Relaxed structures from a DFT study of an ordered alloy with C on 1 of 8 Ga sites in GaAs (F-43m); neutral Ga7CAs8 cell of symmetry F-43m, in shear on (111) along [11-2]

They can include metastable forms, forms that only their symmetry keeps from distorting, and reference structures, such as a clean host or a free molecule. Many lattices were held, and may come from another functional.

The crystal with its guest (Ga7CAs8), relaxed in r2SCAN with the lattice free:
{"group": "F-43m", "cell": {"a": 11.144}, "sites": [["As", "16e", 0.1138, 0.1138, 0.1138], ["As", "16e", 0.1249, 0.1249, 0.6249], ["C", "4a", 0, 0, 0], ["Ga", "4b", 0, 0, 0.5], ["Ga", "24g", 0.0001, 0.25, 0.25]]}

The crystal with its guest (Ga7CAs8), relaxed in r2SCAN with its shear strain held at 1.4% and its other strains free:
{"group": "Cm", "cell": {"a": 13.588, "b": 7.89, "c": 7.928, "beta": 125.52}, "sites": [["As", "2a", 0.3754, 0, 0.6256], ["As", "2a", 0.3755, 0, 0.1257], ["As", "2a", 0.3861, 0.5, 0.6586], ["As", "2a", 0.3863, 0.5, 0.1139], ["As", "4b", 0.1141, 0.2274, 0.1143], ["As", "4b", 0.1249, 0.2497, 0.625], ["C", "2a", 0.0001, 0, 0.0003], ["Ga", "2a", 0.0002, 0.5, 0], ["Ga", "2a", 0.499, 0.5, 0.4989], ["Ga", "2a", 0.5, 0, 0.4999], ["Ga", "4b", 0.2498, 0.2498, 0.9994], ["Ga", "4b", 0.2499, 0.25, 0.4998]]}

The crystal with its guest (Ga7CAs8), relaxed in r2SCAN with its shear strain held at 3.5% and its other strains free:
{"group": "Cm", "cell": {"a": 13.503, "b": 7.908, "c": 8.003, "beta": 125.94}, "sites": [["As", "2a", 0.3761, 0, 0.6267], ["As", "2a", 0.3763, 0, 0.1267], ["As", "2a", 0.3861, 0.5, 0.6586], ["As", "2a", 0.3862, 0.5, 0.1138], ["As", "4b", 0.1145, 0.2269, 0.1149], ["As", "4b", 0.1248, 0.2491, 0.6249], ["C", "2a", 0.0002, 0, 0.0006], ["Ga", "2a", 0.0005, 0.5, 0.0002], ["Ga", "2a", 0.4975, 0.5, 0.4973], ["Ga", "2a", 0.5, 0, 0.4999], ["Ga", "4b", 0.2496, 0.2493, 0.9984], ["Ga", "4b", 0.2497, 0.2498, 0.4999]]}

The crystal with its guest (Ga7CAs8), relaxed in r2SCAN with its shear strain held at 7% and its other strains free:
{"group": "Cm", "cell": {"a": 13.374, "b": 7.937, "c": 8.127, "beta": 126.75}, "sites": [["As", "2a", 0.3771, 0, 0.6281], ["As", "2a", 0.3775, 0, 0.128], ["As", "2a", 0.3861, 0.5, 0.6588], ["As", "2a", 0.3865, 0.5, 0.114], ["As", "4b", 0.1151, 0.2261, 0.1157], ["As", "4b", 0.1247, 0.2483, 0.625], ["C", "2a", 0.0003, 0, 0.0011], ["Ga", "2a", 0.0006, 0.5, 0.9999], ["Ga", "2a", 0.4953, 0.5, 0.4951], ["Ga", "2a", 0.5, 0, 0.4998], ["Ga", "4b", 0.2492, 0.2488, 0.9971], ["Ga", "4b", 0.2494, 0.2495, 0.4998]]}

The crystal with its guest (Ga7CAs8), relaxed in r2SCAN with its shear strain held at 10.5% and its other strains free:
{"group": "Cm", "cell": {"a": 13.268, "b": 7.961, "c": 8.256, "beta": 127.69}, "sites": [["As", "2a", 0.3785, 0, 0.6298], ["As", "2a", 0.379, 0, 0.1294], ["As", "2a", 0.3863, 0.5, 0.6593], ["As", "2a", 0.3867, 0.5, 0.1138], ["As", "4b", 0.1159, 0.2251, 0.1167], ["As", "4b", 0.1245, 0.2471, 0.6247], ["C", "2a", 0.4999, 0.5, 0.0014], ["Ga", "2a", 0.0001, 0.5, 0.5], ["Ga", "2a", 0.0008, 0.5, 0.0002], ["Ga", "2a", 0.4923, 0.5, 0.4921], ["Ga", "4b", 0.2487, 0.2481, 0.9955], ["Ga", "4b", 0.249, 0.2491, 0.5001]]}

The crystal with its guest (Ga7CAs8), relaxed in r2SCAN with its shear strain held at 14% and its other strains free:
{"group": "Cm", "cell": {"a": 13.175, "b": 7.985, "c": 8.385, "beta": 128.7}, "sites": [["As", "2a", 0.3802, 0, 0.6317], ["As", "2a", 0.3805, 0, 0.1308], ["As", "2a", 0.3868, 0.5, 0.6598], ["As", "2a", 0.3869, 0.5, 0.1135], ["As", "4b", 0.1167, 0.2238, 0.1176], ["As", "4b", 0.1244, 0.2459, 0.6244], ["C", "2a", 0.4991, 0.5, 0.0013], ["Ga", "2a", 0.0004, 0.5, 0.5002], ["Ga", "2a", 0.001, 0.5, 0.0006], ["Ga", "2a", 0.489, 0.5, 0.4886], ["Ga", "4b", 0.2481, 0.2474, 0.9941], ["Ga", "4b", 0.2488, 0.2485, 0.5006]]}

The crystal with its guest (Ga7CAs8), relaxed in r2SCAN with its shear strain held at 17.5% and its other strains free:
{"group": "Cm", "cell": {"a": 13.09, "b": 8.008, "c": 8.512, "beta": 129.76}, "sites": [["As", "2a", 0.3823, 0, 0.6338], ["As", "2a", 0.3825, 0, 0.1327], ["As", "2a", 0.3867, 0.5, 0.1125], ["As", "2a", 0.3873, 0.5, 0.6607], ["As", "4b", 0.1173, 0.2225, 0.1183], ["As", "4b", 0.1244, 0.2444, 0.6243], ["C", "2a", 0.498, 0.5, 0.0006], ["Ga", "2a", 0.0012, 0.5, 0.0008], ["Ga", "2a", 0.0013, 0.5, 0.5011], ["Ga", "2a", 0.4853, 0.5, 0.4845], ["Ga", "4b", 0.2474, 0.2464, 0.993], ["Ga", "4b", 0.2485, 0.2478, 0.5011]]}

The crystal with its guest (Ga7CAs8), relaxed in r2SCAN with its shear strain held at 21% and its other strains free:
{"group": "Cm", "cell": {"a": 13.012, "b": 8.037, "c": 8.635, "beta": 130.89}, "sites": [["As", "2a", 0.3846, 0, 0.6359], ["As", "2a", 0.3848, 0, 0.1349], ["As", "2a", 0.3868, 0.5, 0.1114], ["As", "2a", 0.3876, 0.5, 0.6621], ["As", "4b", 0.1179, 0.2211, 0.1189], ["As", "4b", 0.1245, 0.2428, 0.6242], ["C", "2a", 0.4965, 0.5, 0.9992], ["Ga", "2a", 0.0016, 0.5, 0.0013], ["Ga", "2a", 0.0025, 0.5, 0.5024], ["Ga", "2a", 0.481, 0.5, 0.4803], ["Ga", "4b", 0.2469, 0.2456, 0.9921], ["Ga", "4b", 0.248, 0.247, 0.5011]]}

The crystal with its guest (Ga7CAs8), relaxed in r2SCAN with its shear strain held at 24.5% and its other strains free:
{"group": "Cm", "cell": {"a": 12.939, "b": 8.065, "c": 8.756, "beta": 132.03}, "sites": [["As", "2a", 0.3869, 0, 0.1367], ["As", "2a", 0.387, 0, 0.6386], ["As", "2a", 0.3871, 0.5, 0.11], ["As", "2a", 0.3889, 0.5, 0.6652], ["As", "4b", 0.119, 0.2199, 0.1198], ["As", "4b", 0.124, 0.2413, 0.6237], ["C", "2a", 0.4954, 0.5, 0.9978], ["Ga", "2a", 0.0022, 0.5, 0.0022], ["Ga", "2a", 0.003, 0.5, 0.503], ["Ga", "2a", 0.4759, 0.5, 0.4749], ["Ga", "4b", 0.2462, 0.245, 0.9908], ["Ga", "4b", 0.2476, 0.2464, 0.5015]]}

The crystal with its guest (Ga7CAs8), relaxed in r2SCAN with its shear strain held at 31.5% and its other strains free:
{"group": "Cm", "cell": {"a": 12.824, "b": 8.112, "c": 8.996, "beta": 134.42}, "sites": [["As", "2a", 0.39, 0.5, 0.1064], ["As", "2a", 0.3916, 0, 0.139], ["As", "2a", 0.392, 0, 0.645], ["As", "2a", 0.3925, 0.5, 0.6765], ["As", "4b", 0.1212, 0.2385, 0.621], ["As", "4b", 0.1231, 0.218, 0.1236], ["C", "2a", 0.4945, 0.5, 0.9951], ["Ga", "2a", 0.0012, 0.5, 0.501], ["Ga", "2a", 0.0049, 0.5, 0.0051], ["Ga", "2a", 0.4627, 0.5, 0.4612], ["Ga", "4b", 0.2448, 0.2446, 0.9879], ["Ga", "4b", 0.2461, 0.2454, 0.5028]]}

The crystal with its guest (Ga7CAs8), relaxed in r2SCAN with its shear strain held at 35% and its other strains free:
{"group": "Cm", "cell": {"a": 12.741, "b": 8.146, "c": 8.922, "beta": 134.4}, "sites": [["As", "2a", 0.2092, 0, 0.3188], ["As", "2a", 0.2438, 0.5, 0.348], ["As", "2a", 0.2572, 0, 0.8612], ["As", "2a", 0.2907, 0.5, 0.8956], ["As", "4b", 0.0008, 0.2158, 0.8708], ["As", "4b", 0.4995, 0.2357, 0.3852], ["C", "2a", 0.0009, 0, 0.0046], ["Ga", "2a", 0.0005, 0, 0.5033], ["Ga", "2a", 0.0007, 0.5, 0.9857], ["Ga", "2a", 0.4962, 0, 0.5496], ["Ga", "4b", 0.2392, 0.2571, 0.4955], ["Ga", "4b", 0.261, 0.2447, 0.015]]}

The crystal with its guest (Ga7CAs8), relaxed in r2SCAN with its shear strain held at 28% and its other strains free:
{"group": "Cm", "cell": {"a": 12.878, "b": 8.09, "c": 8.877, "beta": 133.22}, "sites": [["As", "2a", 0.3884, 0.5, 0.1084], ["As", "2a", 0.3893, 0, 0.6415], ["As", "2a", 0.3893, 0, 0.1379], ["As", "2a", 0.3904, 0.5, 0.6699], ["As", "4b", 0.1208, 0.2188, 0.1214], ["As", "4b", 0.1228, 0.24, 0.6228], ["C", "2a", 0.4947, 0.5, 0.9961], ["Ga", "2a", 0.0022, 0.5, 0.5022], ["Ga", "2a", 0.0036, 0.5, 0.0035], ["Ga", "2a", 0.47, 0.5, 0.4687], ["Ga", "4b", 0.2456, 0.2447, 0.9897], ["Ga", "4b", 0.2468, 0.2459, 0.502]]}

The crystal with its guest (Ga7CAs8), relaxed in PBEsol with the lattice free:
{"group": "F-43m", "cell": {"a": 11.115}, "sites": [["As", "16e", 0.1126, 0.1126, 0.8874], ["As", "16e", 0.125, 0.125, 0.375], ["C", "4a", 0, 0, 0], ["Ga", "4b", 0, 0, 0.5], ["Ga", "24g", 0.0005, 0.25, 0.75]]}

The crystal with its guest (Ga7CAs8), relaxed in PBEsol with its shear strain held at 1.4% and its other strains free:
{"group": "Cm", "cell": {"a": 13.55, "b": 7.871, "c": 7.907, "beta": 125.51}, "sites": [["As", "2a", 0.3754, 0, 0.6257], ["As", "2a", 0.3755, 0, 0.1256], ["As", "2a", 0.3873, 0.5, 0.6624], ["As", "2a", 0.3874, 0.5, 0.1127], ["As", "4b", 0.113, 0.2251, 0.1132], ["As", "4b", 0.1249, 0.2497, 0.625], ["C", "2a", 0.0002, 0, 0.0004], ["Ga", "2a", 0.0007, 0.5, 0.0004], ["Ga", "2a", 0.4986, 0.5, 0.4985], ["Ga", "2a", 0.4999, 0, 0.4997], ["Ga", "4b", 0.2498, 0.2502, 0.9997], ["Ga", "4b", 0.2499, 0.2504, 0.4995]]}

The crystal with its guest (Ga7CAs8), relaxed in PBEsol with its shear strain held at 3.5% and its other strains free:
{"group": "Cm", "cell": {"a": 13.467, "b": 7.89, "c": 7.98, "beta": 125.96}, "sites": [["As", "2a", 0.3761, 0, 0.6268], ["As", "2a", 0.3765, 0, 0.1266], ["As", "2a", 0.3873, 0.5, 0.6628], ["As", "2a", 0.3873, 0.5, 0.1124], ["As", "4b", 0.1135, 0.2247, 0.1138], ["As", "4b", 0.1246, 0.2489, 0.6248], ["C", "2a", 0.0002, 0, 0.0007], ["Ga", "2a", 0.0011, 0.5, 0.0006], ["Ga", "2a", 0.4967, 0.5, 0.4967], ["Ga", "2a", 0.5, 0, 0.4999], ["Ga", "4b", 0.2496, 0.2496, 0.9986], ["Ga", "4b", 0.2497, 0.2501, 0.4996]]}

The crystal with its guest (Ga7CAs8), relaxed in PBEsol with its shear strain held at 7% and its other strains free:
{"group": "Cm", "cell": {"a": 13.338, "b": 7.921, "c": 8.104, "beta": 126.79}, "sites": [["As", "2a", 0.3775, 0, 0.6287], ["As", "2a", 0.378, 0, 0.1281], ["As", "2a", 0.3873, 0.5, 0.1119], ["As", "2a", 0.3874, 0.5, 0.6637], ["As", "4b", 0.1143, 0.2239, 0.1149], ["As", "4b", 0.1242, 0.2476, 0.6245], ["C", "2a", 0.0001, 0, 0.0008], ["Ga", "2a", 0.0002, 0.5, 0.5], ["Ga", "2a", 0.0017, 0.5, 0.0009], ["Ga", "2a", 0.4937, 0.5, 0.4935], ["Ga", "4b", 0.2491, 0.2487, 0.9969], ["Ga", "4b", 0.2494, 0.2496, 0.4999]]}

The crystal with its guest (Ga7CAs8), relaxed in PBEsol with its shear strain held at 10.5% and its other strains free:
{"group": "Cm", "cell": {"a": 13.224, "b": 7.95, "c": 8.227, "beta": 127.73}, "sites": [["As", "2a", 0.3791, 0, 0.6306], ["As", "2a", 0.3795, 0, 0.1295], ["As", "2a", 0.3873, 0.5, 0.1113], ["As", "2a", 0.3878, 0.5, 0.6649], ["As", "4b", 0.1152, 0.223, 0.1158], ["As", "4b", 0.1238, 0.2462, 0.6239], ["C", "2a", 0.4998, 0.5, 0.0008], ["Ga", "2a", 0.0004, 0.5, 0.5002], ["Ga", "2a", 0.0022, 0.5, 0.0015], ["Ga", "2a", 0.4903, 0.5, 0.4901], ["Ga", "4b", 0.2486, 0.2479, 0.9953], ["Ga", "4b", 0.2492, 0.249, 0.5004]]}

The crystal with its guest (Ga7CAs8), relaxed in PBEsol with its shear strain held at 14% and its other strains free:
{"group": "Cm", "cell": {"a": 13.125, "b": 7.978, "c": 8.351, "beta": 128.75}, "sites": [["As", "2a", 0.3811, 0, 0.6328], ["As", "2a", 0.3814, 0, 0.1314], ["As", "2a", 0.3875, 0.5, 0.1105], ["As", "2a", 0.3882, 0.5, 0.6663], ["As", "4b", 0.1161, 0.2218, 0.1168], ["As", "4b", 0.1233, 0.2444, 0.6233], ["C", "2a", 0.4991, 0.5, 0.0005], ["Ga", "2a", 0.0012, 0.5, 0.501], ["Ga", "2a", 0.0029, 0.5, 0.0024], ["Ga", "2a", 0.4858, 0.5, 0.4855], ["Ga", "4b", 0.2481, 0.2472, 0.9938], ["Ga", "4b", 0.2489, 0.2483, 0.5009]]}

The crystal with its guest (Ga7CAs8), relaxed in PBEsol with its shear strain held at 17.5% and its other strains free:
{"group": "Cm", "cell": {"a": 13.032, "b": 8.004, "c": 8.473, "beta": 129.83}, "sites": [["As", "2a", 0.3834, 0, 0.6352], ["As", "2a", 0.3837, 0, 0.1335], ["As", "2a", 0.3878, 0.5, 0.1091], ["As", "2a", 0.3888, 0.5, 0.6683], ["As", "4b", 0.1171, 0.2205, 0.1178], ["As", "4b", 0.1228, 0.2421, 0.6228], ["C", "2a", 0.4982, 0.5, 0.9998], ["Ga", "2a", 0.0024, 0.5, 0.5021], ["Ga", "2a", 0.0037, 0.5, 0.0032], ["Ga", "2a", 0.48, 0.5, 0.4796], ["Ga", "4b", 0.2476, 0.2464, 0.9926], ["Ga", "4b", 0.2485, 0.2476, 0.5014]]}

The crystal with its guest (Ga7CAs8), relaxed in PBEsol with its shear strain held at 21% and its other strains free:
{"group": "Cm", "cell": {"a": 12.945, "b": 8.029, "c": 8.591, "beta": 130.94}, "sites": [["As", "2a", 0.3861, 0, 0.6383], ["As", "2a", 0.3863, 0, 0.1359], ["As", "2a", 0.388, 0.5, 0.1072], ["As", "2a", 0.3898, 0.5, 0.6712], ["As", "4b", 0.1185, 0.2192, 0.1191], ["As", "4b", 0.1219, 0.2398, 0.6217], ["C", "2a", 0.4972, 0.5, 0.9989], ["Ga", "2a", 0.0037, 0.5, 0.5036], ["Ga", "2a", 0.0049, 0.5, 0.0048], ["Ga", "2a", 0.4731, 0.5, 0.4724], ["Ga", "4b", 0.2469, 0.2455, 0.991], ["Ga", "4b", 0.2481, 0.2469, 0.502]]}

The crystal with its guest (Ga7CAs8), relaxed in PBEsol with its shear strain held at 28% and its other strains free:
{"group": "Cm", "cell": {"a": 12.798, "b": 8.069, "c": 8.825, "beta": 133.26}, "sites": [["As", "2a", 0.3906, 0.5, 0.1036], ["As", "2a", 0.3913, 0, 0.1386], ["As", "2a", 0.3914, 0, 0.6452], ["As", "2a", 0.3944, 0.5, 0.6817], ["As", "4b", 0.1182, 0.2355, 0.618], ["As", "4b", 0.1235, 0.217, 0.1242], ["C", "2a", 0.4971, 0.5, 0.9985], ["Ga", "2a", 0.0029, 0.5, 0.5028], ["Ga", "2a", 0.0089, 0.5, 0.0089], ["Ga", "2a", 0.4557, 0.5, 0.4538], ["Ga", "4b", 0.2451, 0.2447, 0.9873], ["Ga", "4b", 0.247, 0.2464, 0.504]]}

The crystal with its guest (Ga7CAs8), relaxed in PBEsol with its shear strain held at 24.5% and its other strains free:
{"group": "Cm", "cell": {"a": 12.87, "b": 8.05, "c": 8.71, "beta": 132.09}, "sites": [["As", "2a", 0.3884, 0, 0.6413], ["As", "2a", 0.3888, 0, 0.1375], ["As", "2a", 0.389, 0.5, 0.1055], ["As", "2a", 0.392, 0.5, 0.6759], ["As", "4b", 0.1204, 0.2378, 0.6203], ["As", "4b", 0.1207, 0.218, 0.1213], ["C", "2a", 0.497, 0.5, 0.9986], ["Ga", "2a", 0.0033, 0.5, 0.5032], ["Ga", "2a", 0.0067, 0.5, 0.0066], ["Ga", "2a", 0.4654, 0.5, 0.464], ["Ga", "4b", 0.2461, 0.245, 0.9894], ["Ga", "4b", 0.2475, 0.2468, 0.5028]]}

The crystal with its guest (Ga7CAs8), relaxed in RPBE with the lattice free:
{"group": "F-43m", "cell": {"a": 11.398}, "sites": [["As", "16e", 0.1132, 0.1132, 0.8868], ["As", "16e", 0.1249, 0.1249, 0.3751], ["C", "4a", 0, 0, 0], ["Ga", "4b", 0, 0, 0.5], ["Ga", "24g", 0.0002, 0.25, 0.25]]}

The crystal with its guest (Ga7CAs8), relaxed in RPBE with its shear strain held at 1.4% and its other strains free:
{"group": "Cm", "cell": {"a": 13.896, "b": 8.071, "c": 8.109, "beta": 125.5}, "sites": [["As", "2a", 0.3754, 0, 0.6255], ["As", "2a", 0.3755, 0, 0.1258], ["As", "2a", 0.3868, 0.5, 0.6606], ["As", "2a", 0.3869, 0.5, 0.1133], ["As", "4b", 0.1134, 0.2261, 0.1136], ["As", "4b", 0.1249, 0.2499, 0.625], ["C", "2a", 0.0002, 0, 0.0003], ["Ga", "2a", 0.4995, 0.5, 0.4994], ["Ga", "2a", 0.4999, 0, 0.4997], ["Ga", "2a", 0.4999, 0, 0.9997], ["Ga", "4b", 0.2498, 0.2496, 0.9992], ["Ga", "4b", 0.2499, 0.2498, 0.5001]]}

The crystal with its guest (Ga7CAs8), relaxed in RPBE with its shear strain held at 3.5% and its other strains free:
{"group": "Cm", "cell": {"a": 13.811, "b": 8.086, "c": 8.186, "beta": 125.93}, "sites": [["As", "2a", 0.3759, 0, 0.6263], ["As", "2a", 0.3761, 0, 0.1265], ["As", "2a", 0.3868, 0.5, 0.6606], ["As", "2a", 0.387, 0.5, 0.1134], ["As", "4b", 0.1138, 0.2257, 0.1142], ["As", "4b", 0.1248, 0.2495, 0.625], ["C", "2a", 0.0004, 0, 0.0009], ["Ga", "2a", 0.4984, 0.5, 0.4982], ["Ga", "2a", 0.4998, 0, 0.4996], ["Ga", "2a", 0.5, 0, 0.9996], ["Ga", "4b", 0.2496, 0.2493, 0.9983], ["Ga", "4b", 0.2497, 0.2497, 0.5]]}

The crystal with its guest (Ga7CAs8), relaxed in RPBE with its shear strain held at 7% and its other strains free:
{"group": "Cm", "cell": {"a": 13.683, "b": 8.112, "c": 8.316, "beta": 126.73}, "sites": [["As", "2a", 0.377, 0, 0.628], ["As", "2a", 0.3774, 0, 0.128], ["As", "2a", 0.3867, 0.5, 0.6604], ["As", "2a", 0.3871, 0.5, 0.1133], ["As", "4b", 0.1144, 0.2246, 0.1151], ["As", "4b", 0.1247, 0.2485, 0.6249], ["C", "2a", 0.0005, 0, 0.0016], ["Ga", "2a", 0.0002, 0.5, 0.9998], ["Ga", "2a", 0.4958, 0.5, 0.4956], ["Ga", "2a", 0.4999, 0, 0.4999], ["Ga", "4b", 0.2491, 0.2486, 0.9967], ["Ga", "4b", 0.2495, 0.2494, 0.5001]]}

The crystal with its guest (Ga7CAs8), relaxed in RPBE with its shear strain held at 10.5% and its other strains free:
{"group": "Cm", "cell": {"a": 13.574, "b": 8.135, "c": 8.449, "beta": 127.63}, "sites": [["As", "2a", 0.3785, 0, 0.6297], ["As", "2a", 0.3789, 0, 0.1296], ["As", "2a", 0.3867, 0.5, 0.6605], ["As", "2a", 0.3873, 0.5, 0.113], ["As", "4b", 0.1151, 0.2235, 0.1159], ["As", "4b", 0.1246, 0.2473, 0.6247], ["C", "2a", 0.0003, 0, 0.0021], ["Ga", "2a", 0.0003, 0.5, 0.5003], ["Ga", "2a", 0.0004, 0.5, 0.9999], ["Ga", "2a", 0.4928, 0.5, 0.4926], ["Ga", "4b", 0.2487, 0.2479, 0.9953], ["Ga", "4b", 0.2491, 0.2489, 0.5003]]}

The crystal with its guest (Ga7CAs8), relaxed in RPBE with its shear strain held at 14% and its other strains free:
{"group": "Cm", "cell": {"a": 13.476, "b": 8.161, "c": 8.581, "beta": 128.62}, "sites": [["As", "2a", 0.38, 0, 0.6315], ["As", "2a", 0.3805, 0, 0.1313], ["As", "2a", 0.3869, 0.5, 0.6605], ["As", "2a", 0.3875, 0.5, 0.1124], ["As", "4b", 0.1157, 0.222, 0.1166], ["As", "4b", 0.1245, 0.2461, 0.6246], ["C", "2a", 0.4997, 0.5, 0.0022], ["Ga", "2a", 0.0006, 0.5, 0.0002], ["Ga", "2a", 0.0007, 0.5, 0.5009], ["Ga", "2a", 0.4897, 0.5, 0.4893], ["Ga", "4b", 0.2482, 0.2471, 0.9941], ["Ga", "4b", 0.2488, 0.2484, 0.5005]]}

The crystal with its guest (Ga7CAs8), relaxed in RPBE with its shear strain held at 17.5% and its other strains free:
{"group": "Cm", "cell": {"a": 13.389, "b": 8.186, "c": 8.712, "beta": 129.66}, "sites": [["As", "2a", 0.3816, 0, 0.6332], ["As", "2a", 0.3824, 0, 0.133], ["As", "2a", 0.3874, 0.5, 0.6614], ["As", "2a", 0.3878, 0.5, 0.1119], ["As", "4b", 0.1163, 0.2206, 0.1174], ["As", "4b", 0.1244, 0.2448, 0.6244], ["C", "2a", 0.4988, 0.5, 0.0022], ["Ga", "2a", 0.0008, 0.5, 0.0004], ["Ga", "2a", 0.0012, 0.5, 0.5015], ["Ga", "2a", 0.4861, 0.5, 0.4855], ["Ga", "4b", 0.2478, 0.2464, 0.9929], ["Ga", "4b", 0.2484, 0.2481, 0.5009]]}

The crystal with its guest (Ga7CAs8), relaxed in RPBE with its shear strain held at 21% and its other strains free:
{"group": "Cm", "cell": {"a": 13.308, "b": 8.214, "c": 8.84, "beta": 130.76}, "sites": [["As", "2a", 0.3838, 0, 0.6356], ["As", "2a", 0.3845, 0, 0.1349], ["As", "2a", 0.3883, 0.5, 0.1106], ["As", "2a", 0.3883, 0.5, 0.6637], ["As", "4b", 0.1173, 0.2192, 0.1183], ["As", "4b", 0.1239, 0.2432, 0.6237], ["C", "2a", 0.4977, 0.5, 0.0016], ["Ga", "2a", 0.0017, 0.5, 0.0015], ["Ga", "2a", 0.0019, 0.5, 0.5022], ["Ga", "2a", 0.4811, 0.5, 0.4805], ["Ga", "4b", 0.2472, 0.2457, 0.9915], ["Ga", "4b", 0.2481, 0.2475, 0.5012]]}

The crystal with its guest (Ga7CAs8), relaxed in RPBE with its shear strain held at 24.5% and its other strains free:
{"group": "Cm", "cell": {"a": 13.237, "b": 8.24, "c": 8.963, "beta": 131.95}, "sites": [["As", "2a", 0.3865, 0, 0.6386], ["As", "2a", 0.3867, 0, 0.1362], ["As", "2a", 0.3891, 0.5, 0.1086], ["As", "2a", 0.39, 0.5, 0.669], ["As", "4b", 0.1188, 0.218, 0.1196], ["As", "4b", 0.1227, 0.2413, 0.6224], ["C", "2a", 0.4965, 0.5, 0.9999], ["Ga", "2a", 0.0022, 0.5, 0.5023], ["Ga", "2a", 0.0033, 0.5, 0.0032], ["Ga", "2a", 0.4744, 0.5, 0.4739], ["Ga", "4b", 0.2466, 0.2453, 0.9899], ["Ga", "4b", 0.2478, 0.2469, 0.5023]]}

The crystal with its guest (Ga7CAs8), relaxed in RPBE with its shear strain held at 31.5% and its other strains free:
{"group": "Cm", "cell": {"a": 13.119, "b": 8.278, "c": 9.207, "beta": 134.37}, "sites": [["As", "2a", 0.3913, 0, 0.1376], ["As", "2a", 0.3917, 0, 0.6463], ["As", "2a", 0.3922, 0.5, 0.1026], ["As", "2a", 0.3972, 0.5, 0.6872], ["As", "4b", 0.1174, 0.2376, 0.6172], ["As", "4b", 0.1249, 0.2161, 0.1257], ["C", "2a", 0.4968, 0.5, 0.998], ["Ga", "2a", 0.0078, 0.5, 0.0081], ["Ga", "2a", 0.456, 0.5, 0.4518], ["Ga", "2a", 0.4989, 0, 0.4989], ["Ga", "4b", 0.2447, 0.2448, 0.9853], ["Ga", "4b", 0.2471, 0.2468, 0.5065]]}

The crystal with its guest (Ga7CAs8), relaxed in RPBE with its shear strain held at 29.75% and its other strains free:
{"group": "Cm", "cell": {"a": 13.157, "b": 8.272, "c": 9.149, "beta": 133.8}, "sites": [["As", "2a", 0.3897, 0, 0.137], ["As", "2a", 0.3902, 0, 0.6434], ["As", "2a", 0.3919, 0.5, 0.1057], ["As", "2a", 0.3946, 0.5, 0.6811], ["As", "4b", 0.1198, 0.2389, 0.6197], ["As", "4b", 0.1222, 0.2165, 0.1227], ["C", "2a", 0.4959, 0.5, 0.9966], ["Ga", "2a", 0.0005, 0.5, 0.5002], ["Ga", "2a", 0.0053, 0.5, 0.0054], ["Ga", "2a", 0.4629, 0.5, 0.4613], ["Ga", "4b", 0.2455, 0.2455, 0.9876], ["Ga", "4b", 0.247, 0.2464, 0.5046]]}

The crystal with its guest (Ga7CAs8), relaxed in RPBE with its shear strain held at 28% and its other strains free:
{"group": "Cm", "cell": {"a": 13.183, "b": 8.262, "c": 9.087, "beta": 133.19}, "sites": [["As", "2a", 0.3885, 0, 0.6413], ["As", "2a", 0.3886, 0, 0.1366], ["As", "2a", 0.391, 0.5, 0.107], ["As", "2a", 0.3932, 0.5, 0.6771], ["As", "4b", 0.1208, 0.2171, 0.1214], ["As", "4b", 0.1209, 0.2399, 0.6209], ["C", "2a", 0.4961, 0.5, 0.9974], ["Ga", "2a", 0.0008, 0.5, 0.5006], ["Ga", "2a", 0.0043, 0.5, 0.0042], ["Ga", "2a", 0.4676, 0.5, 0.4664], ["Ga", "4b", 0.246, 0.2456, 0.9887], ["Ga", "4b", 0.2471, 0.2467, 0.5037]]}
